Relaxed structures: Nb5RuGe2

Superlattices of Nb5RuGe2 and Nb5RuSi2 were built with (001) interfaces. Each has n planes of Ge and then n of Si, and n was varied. Each stands free: its atoms and lattice relaxed, so the two kinds of layer share one in-plane lattice. The two pure crystals are given unstrained, in the same structure.

Nb5RuSiGe (Pmm2), 1 + 1 superlattice, relaxed in PBEsol:
{"group": "Pmm2", "cell": {"a": 5.015, "b": 5.025, "c": 5.005}, "sites": [["Ge", "1b", 0, 0.5, 0.7546], ["Nb", "1a", 0, 0, 0.0011], ["Nb", "2f", 0.2511, 0.5, 0.2526], ["Nb", "2h", 0.5, 0.248, 0.7482], ["Ru", "1a", 0, 0, 0.4978], ["Si", "1c", 0.5, 0, 0.2449]]}

Nb5RuSiGe (Pmm2), 1 + 1 superlattice, relaxed in r2SCAN+D3(BJ)-ATM:
{"group": "Pmm2", "cell": {"a": 5.035, "b": 5.045, "c": 5.021}, "sites": [["Ge", "1b", 0, 0.5, 0.7552], ["Nb", "1a", 0, 0, 0.0014], ["Nb", "2f", 0.2515, 0.5, 0.2524], ["Nb", "2h", 0.5, 0.2482, 0.7485], ["Ru", "1a", 0, 0, 0.4978], ["Si", "1c", 0.5, 0, 0.244]]}

Nb5RuSiGe (Pmm2), 1 + 1 superlattice, relaxed in HSE06:
{"group": "Pmm2", "cell": {"a": 5.034, "b": 5.044, "c": 5.007}, "sites": [["Ge", "1b", 0, 0.5, 0.7554], ["Nb", "1a", 0, 0, 0.0018], ["Nb", "2f", 0.2519, 0.5, 0.2519], ["Nb", "2h", 0.5, 0.2484, 0.749], ["Ru", "1a", 0, 0, 0.4982], ["Si", "1c", 0.5, 0, 0.2428]]}

Nb5RuSiGe (P-4m2), 2 + 2 superlattice, relaxed in PBEsol:
{"group": "P-4m2", "cell": {"a": 5.014, "c": 10.026}, "sites": [["Ge", "2g", 0, 0.5, 0.8771], ["Nb", "1a", 0, 0, 0], ["Nb", "1d", 0, 0, 0.5], ["Nb", "4k", 0.2488, 0.5, 0.1279], ["Nb", "4k", 0.2504, 0.5, 0.6243], ["Ru", "2e", 0, 0, 0.2521], ["Si", "2g", 0, 0.5, 0.3773]]}

Nb5RuSiGe (P-4m2), 2 + 2 superlattice, relaxed in r2SCAN+D3(BJ)-ATM:
{"group": "P-4m2", "cell": {"a": 5.033, "c": 10.061}, "sites": [["Ge", "2g", 0, 0.5, 0.8773], ["Nb", "1a", 0, 0, 0], ["Nb", "1d", 0, 0, 0.5], ["Nb", "4k", 0.249, 0.5, 0.1279], ["Nb", "4k", 0.2506, 0.5, 0.6239], ["Ru", "2e", 0, 0, 0.2523], ["Si", "2g", 0, 0.5, 0.3774]]}

Nb5RuSiGe (P-4m2), 2 + 2 superlattice, relaxed in HSE06:
{"group": "P-4m2", "cell": {"a": 5.032, "c": 10.033}, "sites": [["Ge", "2g", 0, 0.5, 0.8775], ["Nb", "1a", 0, 0, 0], ["Nb", "1d", 0, 0, 0.5], ["Nb", "4k", 0.2492, 0.5, 0.1276], ["Nb", "4k", 0.2509, 0.5, 0.6239], ["Ru", "2e", 0, 0, 0.2522], ["Si", "2g", 0, 0.5, 0.3779]]}

Nb5RuSi2 (P-4m2), relaxed in PBEsol:
{"group": "P-4m2", "cell": {"a": 4.996, "c": 4.986}, "sites": [["Nb", "1a", 0, 0, 0], ["Nb", "4k", 0.2494, 0.5, 0.2522], ["Ru", "1d", 0, 0, 0.5], ["Si", "2g", 0, 0.5, 0.755]]}

Nb5RuSi2 (P-4m2), relaxed in r2SCAN+D3(BJ)-ATM:
{"group": "P-4m2", "cell": {"a": 5.014, "c": 5.001}, "sites": [["Nb", "1a", 0, 0, 0], ["Nb", "4k", 0.2497, 0.5, 0.252], ["Ru", "1d", 0, 0, 0.5], ["Si", "2g", 0, 0.5, 0.7558]]}

Nb5RuSi2 (P-4m2), relaxed in HSE06:
{"group": "P-4m2", "cell": {"a": 5.014, "c": 4.986}, "sites": [["Nb", "1a", 0, 0, 0], ["Nb", "4k", 0.2499, 0.5, 0.2516], ["Ru", "1d", 0, 0, 0.5], ["Si", "2g", 0, 0.5, 0.7568]]}
